Relaxed crystal structures

ReBe16Sn7Ge8As32 (P-4), relaxed in r2SCAN:
{"group": "P-4", "cell": {"a": 10.982, "c": 11.074}, "sites": [["Re", "1a", 0, 0, 0], ["Be", "1b", 0, 0, 0.5], ["Be", "1d", 0.5, 0.5, 0.5], ["Be", "2g", 0, 0.5, 0.4981], ["Be", "4h", 0.0019, 0.2482, 0.2483], ["Be", "4h", 0.2472, 0.7502, 0.9975], ["Be", "4h", 0.2499, 0.499, 0.7495], ["Sn", "1c", 0.5, 0.5, 0], ["Sn", "2g", 0, 0.5, 0.9994], ["Sn", "4h", 0.2501, 0.7498, 0.5004], ["Ge", "4h", 0.0002, 0.2493, 0.7508], ["Ge", "4h", 0.2498, 0.5006, 0.2494], ["As", "4h", 0.1049, 0.1184, 0.3704], ["As", "4h", 0.1048, 0.6201, 0.3684], ["As", "4h", 0.1182, 0.3951, 0.6289], ["As", "4h", 0.1217, 0.8654, 0.1202], ["As", "4h", 0.1319, 0.355, 0.1295], ["As", "4h", 0.1453, 0.6309, 0.869], ["As", "4h", 0.3531, 0.3664, 0.8706], ["As", "4h", 0.3823, 0.6046, 0.6302]]}

NbBe16Sn7Ge8As32 (P-4), relaxed in r2SCAN:
{"group": "P-4", "cell": {"a": 10.994, "c": 11.105}, "sites": [["Nb", "1a", 0, 0, 0], ["Be", "1b", 0, 0, 0.5], ["Be", "1d", 0.5, 0.5, 0.5], ["Be", "2g", 0, 0.5, 0.4991], ["Be", "4h", 0.0006, 0.2497, 0.2506], ["Be", "4h", 0.2476, 0.7506, 0.999], ["Be", "4h", 0.2502, 0.4993, 0.7502], ["Sn", "1c", 0.5, 0.5, 0], ["Sn", "2g", 0, 0.5, 0.9998], ["Sn", "4h", 0.2505, 0.7494, 0.4999], ["Ge", "4h", 0.0005, 0.7491, 0.749], ["Ge", "4h", 0.2496, 0.5001, 0.2493], ["As", "4h", 0.1055, 0.1187, 0.3712], ["As", "4h", 0.105, 0.6185, 0.3698], ["As", "4h", 0.1184, 0.3959, 0.6289], ["As", "4h", 0.1271, 0.8617, 0.1287], ["As", "4h", 0.1315, 0.3544, 0.1297], ["As", "4h", 0.1454, 0.6311, 0.8698], ["As", "4h", 0.3539, 0.3668, 0.8708], ["As", "4h", 0.3823, 0.6047, 0.6303]]}

PdBe16Sn8Ge7As32 (P2), relaxed in r2SCAN:
{"group": "P2", "cell": {"a": 11.015, "b": 11.014, "c": 11.05, "beta": 90.31}, "sites": [["Pd", "1a", 0, 0, 0], ["Be", "1a", 0, 0.484, 0], ["Be", "1b", 0, 0.4853, 0.5], ["Be", "1c", 0.5, 0.4857, 0], ["Be", "1d", 0.5, 0.4844, 0.5], ["Be", "2e", 0.002, 0.2322, 0.7492], ["Be", "2e", 0.247, 0.7386, 0.9991], ["Be", "2e", 0.2493, 0.7329, 0.4982], ["Be", "2e", 0.2502, 0.9871, 0.25], ["Be", "2e", 0.2552, 0.9823, 0.7438], ["Be", "2e", 0.4996, 0.2359, 0.2485], ["Sn", "2e", 0.0029, 0.7394, 0.2474], ["Sn", "2e", 0.2459, 0.229, 0.9946], ["Sn", "2e", 0.2504, 0.235, 0.5008], ["Sn", "2e", 0.4987, 0.7345, 0.2499], ["Ge", "1b", 0, 0.9838, 0.5], ["Ge", "1c", 0.5, 0.9847, 0], ["Ge", "1d", 0.5, 0.985, 0.5], ["Ge", "2e", 0.2481, 0.4826, 0.2484], ["Ge", "2e", 0.2497, 0.4863, 0.7507], ["As", "2e", 0.1034, 0.3602, 0.13], ["As", "2e", 0.1056, 0.3651, 0.6318], ["As", "2e", 0.1182, 0.1049, 0.3562], ["As", "2e", 0.1225, 0.0956, 0.8436], ["As", "2e", 0.1304, 0.6065, 0.8951], ["As", "2e", 0.1312, 0.6037, 0.3933], ["As", "2e", 0.1438, 0.8727, 0.1159], ["As", "2e", 0.1449, 0.862, 0.6167], ["As", "2e", 0.3539, 0.8641, 0.3814], ["As", "2e", 0.3558, 0.8641, 0.8806], ["As", "2e", 0.3656, 0.6056, 0.105], ["As", "2e", 0.3684, 0.605, 0.6048], ["As", "2e", 0.3814, 0.1058, 0.1434], ["As", "2e", 0.3843, 0.1054, 0.6444], ["As", "2e", 0.3942, 0.3651, 0.8688], ["As", "2e", 0.3948, 0.3643, 0.3676]]}

TcBe16Sn8Ge7As32 (P-4), relaxed in r2SCAN:
{"group": "P-4", "cell": {"a": 11.014, "c": 11.078}, "sites": [["Tc", "1a", 0, 0, 0], ["Be", "1b", 0, 0, 0.5], ["Be", "1d", 0.5, 0.5, 0.5], ["Be", "2g", 0, 0.5, 0.4997], ["Be", "4h", 0.0005, 0.2505, 0.2506], ["Be", "4h", 0.2498, 0.4998, 0.7496], ["Be", "4h", 0.2502, 0.7489, 0.9988], ["Sn", "4h", 0.0014, 0.2497, 0.7509], ["Sn", "4h", 0.2499, 0.5002, 0.2498], ["Ge", "1c", 0.5, 0.5, 0], ["Ge", "2g", 0, 0.5, 0.9999], ["Ge", "4h", 0.2499, 0.25, 0.4995], ["As", "4h", 0.1051, 0.1317, 0.3793], ["As", "4h", 0.1052, 0.632, 0.3799], ["As", "4h", 0.1144, 0.8563, 0.1174], ["As", "4h", 0.1182, 0.355, 0.1202], ["As", "4h", 0.1319, 0.3953, 0.6194], ["As", "4h", 0.1448, 0.6179, 0.8794], ["As", "4h", 0.3545, 0.3817, 0.8797], ["As", "4h", 0.3684, 0.6049, 0.6205]]}

RhBe16Sn7Ge8As32 (P-4), relaxed in r2SCAN:
{"group": "P-4", "cell": {"a": 10.975, "c": 11.047}, "sites": [["Rh", "1a", 0, 0, 0], ["Be", "1b", 0, 0, 0.5], ["Be", "1d", 0.5, 0.5, 0.5], ["Be", "2g", 0, 0.5, 0.4988], ["Be", "4h", 0.0012, 0.2469, 0.2466], ["Be", "4h", 0.2472, 0.7512, 0.9973], ["Be", "4h", 0.2493, 0.4991, 0.7494], ["Sn", "1c", 0.5, 0.5, 0], ["Sn", "2g", 0, 0.5, 0.9995], ["Sn", "4h", 0.2496, 0.2496, 0.499], ["Ge", "4h", 0.0014, 0.2471, 0.7533], ["Ge", "4h", 0.2499, 0.5009, 0.2496], ["As", "4h", 0.1043, 0.1177, 0.3692], ["As", "4h", 0.1047, 0.6204, 0.3685], ["As", "4h", 0.118, 0.3941, 0.6297], ["As", "4h", 0.1224, 0.8634, 0.1178], ["As", "4h", 0.132, 0.3553, 0.1298], ["As", "4h", 0.1449, 0.6315, 0.8691], ["As", "4h", 0.3525, 0.3664, 0.8704], ["As", "4h", 0.3821, 0.6045, 0.6302]]}

RhBe16Sn7Ge8As32 (P2), relaxed in HSEsol:
{"group": "P2", "cell": {"a": 10.869, "b": 10.922, "c": 10.892, "beta": 90.23}, "sites": [["Rh", "1a", 0, 0, 0], ["Be", "1a", 0, 0.4856, 0], ["Be", "1b", 0, 0.4895, 0.5], ["Be", "1c", 0.5, 0.4869, 0], ["Be", "1d", 0.5, 0.486, 0.5], ["Be", "2e", 0.002, 0.7411, 0.7544], ["Be", "2e", 0.2446, 0.9897, 0.2472], ["Be", "2e", 0.2464, 0.2312, 0.999], ["Be", "2e", 0.2492, 0.2379, 0.5003], ["Be", "2e", 0.2532, 0.9824, 0.7475], ["Be", "2e", 0.4977, 0.7356, 0.2495], ["Sn", "1b", 0, 0.9866, 0.5], ["Sn", "1c", 0.5, 0.9857, 0], ["Sn", "1d", 0.5, 0.9871, 0.5], ["Sn", "2e", 0.2482, 0.4847, 0.2483], ["Sn", "2e", 0.2502, 0.4882, 0.7502], ["Ge", "2e", 0.0036, 0.232, 0.7519], ["Ge", "2e", 0.2449, 0.7425, 0.001], ["Ge", "2e", 0.2503, 0.7364, 0.4978], ["Ge", "2e", 0.4997, 0.2364, 0.7505], ["As", "2e", 0.1043, 0.6171, 0.8824], ["As", "2e", 0.1043, 0.6187, 0.3778], ["As", "2e", 0.1154, 0.8733, 0.1319], ["As", "2e", 0.1163, 0.353, 0.1039], ["As", "2e", 0.1183, 0.358, 0.6054], ["As", "2e", 0.1329, 0.8558, 0.6437], ["As", "2e", 0.1426, 0.1007, 0.8704], ["As", "2e", 0.1445, 0.1176, 0.3689], ["As", "2e", 0.3536, 0.1174, 0.6319], ["As", "2e", 0.3548, 0.116, 0.1313], ["As", "2e", 0.3658, 0.8576, 0.3519], ["As", "2e", 0.3694, 0.8547, 0.8545], ["As", "2e", 0.3798, 0.3554, 0.8953], ["As", "2e", 0.3818, 0.3567, 0.3948], ["As", "2e", 0.3917, 0.6173, 0.1176], ["As", "2e", 0.3963, 0.617, 0.6174]]}

PtBe16Sn8Ge7As32 (P2), relaxed in r2SCAN:
{"group": "P2", "cell": {"a": 11.014, "b": 11.009, "c": 11.056, "beta": 90.39}, "sites": [["Pt", "1a", 0, 0, 0], ["Be", "1a", 0, 0.483, 0], ["Be", "1b", 0, 0.4841, 0.5], ["Be", "1c", 0.5, 0.4851, 0], ["Be", "1d", 0.5, 0.4835, 0.5], ["Be", "2e", 0.0021, 0.2313, 0.7491], ["Be", "2e", 0.2467, 0.7379, 0.9982], ["Be", "2e", 0.2496, 0.7318, 0.498], ["Be", "2e", 0.2498, 0.9865, 0.2497], ["Be", "2e", 0.2561, 0.9813, 0.7428], ["Be", "2e", 0.4994, 0.235, 0.2486], ["Sn", "2e", 0.0025, 0.7382, 0.2482], ["Sn", "2e", 0.2459, 0.2282, 0.9945], ["Sn", "2e", 0.2506, 0.2342, 0.5007], ["Sn", "2e", 0.4985, 0.7335, 0.2499], ["Ge", "1b", 0, 0.9828, 0.5], ["Ge", "1c", 0.5, 0.9838, 0], ["Ge", "1d", 0.5, 0.9843, 0.5], ["Ge", "2e", 0.2479, 0.4817, 0.2482], ["Ge", "2e", 0.2498, 0.4853, 0.7505], ["As", "2e", 0.1032, 0.359, 0.1299], ["As", "2e", 0.1056, 0.3639, 0.6318], ["As", "2e", 0.1179, 0.1039, 0.3563], ["As", "2e", 0.1222, 0.0926, 0.8434], ["As", "2e", 0.1303, 0.6054, 0.8948], ["As", "2e", 0.1313, 0.6025, 0.3933], ["As", "2e", 0.142, 0.8723, 0.1145], ["As", "2e", 0.1452, 0.8609, 0.6164], ["As", "2e", 0.3537, 0.8632, 0.3812], ["As", "2e", 0.3559, 0.8633, 0.8804], ["As", "2e", 0.365, 0.6051, 0.1048], ["As", "2e", 0.3685, 0.604, 0.6048], ["As", "2e", 0.3813, 0.1048, 0.1432], ["As", "2e", 0.3847, 0.1044, 0.6441], ["As", "2e", 0.3942, 0.3641, 0.8688], ["As", "2e", 0.3947, 0.3634, 0.3674]]}

RuBe16Sn8Ge7As32 (P-4), relaxed in r2SCAN:
{"group": "P-4", "cell": {"a": 11.005, "c": 11.069}, "sites": [["Ru", "1a", 0, 0, 0], ["Be", "1b", 0, 0, 0.5], ["Be", "1d", 0.5, 0.5, 0.5], ["Be", "2g", 0, 0.5, 0.4994], ["Be", "4h", 0.0007, 0.2497, 0.2497], ["Be", "4h", 0.2494, 0.7498, 0.9989], ["Be", "4h", 0.2495, 0.4999, 0.7496], ["Sn", "4h", 0.0014, 0.2487, 0.7512], ["Sn", "4h", 0.25, 0.5002, 0.2497], ["Ge", "1c", 0.5, 0.5, 0], ["Ge", "2g", 0, 0.5, 0.9997], ["Ge", "4h", 0.2498, 0.25, 0.4997], ["As", "4h", 0.1049, 0.1317, 0.3794], ["As", "4h", 0.1052, 0.6324, 0.3793], ["As", "4h", 0.1133, 0.8575, 0.1157], ["As", "4h", 0.1182, 0.355, 0.1201], ["As", "4h", 0.1317, 0.3951, 0.6198], ["As", "4h", 0.1447, 0.6183, 0.8793], ["As", "4h", 0.3542, 0.3815, 0.8797], ["As", "4h", 0.3682, 0.6048, 0.6204]]}

MoBe16Sn7Ge8As32 (P-4), relaxed in HSEsol:
{"group": "P-4", "cell": {"a": 10.919, "c": 10.989}, "sites": [["Mo", "1a", 0, 0, 0], ["Be", "1b", 0, 0, 0.5], ["Be", "1d", 0.5, 0.5, 0.5], ["Be", "2g", 0, 0.5, 0.4992], ["Be", "4h", 0.0007, 0.249, 0.2488], ["Be", "4h", 0.248, 0.7504, 0.9971], ["Be", "4h", 0.2498, 0.4989, 0.7497], ["Sn", "1c", 0.5, 0.5, 0], ["Sn", "2g", 0, 0.5, 0.9996], ["Sn", "4h", 0.2501, 0.2502, 0.4986], ["Ge", "4h", 0.0005, 0.249, 0.7507], ["Ge", "4h", 0.25, 0.5009, 0.2494], ["As", "4h", 0.1052, 0.118, 0.3698], ["As", "4h", 0.1061, 0.6191, 0.3699], ["As", "4h", 0.1183, 0.3944, 0.6287], ["As", "4h", 0.1265, 0.8614, 0.1237], ["As", "4h", 0.1318, 0.3561, 0.1302], ["As", "4h", 0.1441, 0.6311, 0.8688], ["As", "4h", 0.3538, 0.3663, 0.8711], ["As", "4h", 0.3825, 0.6051, 0.6308]]}
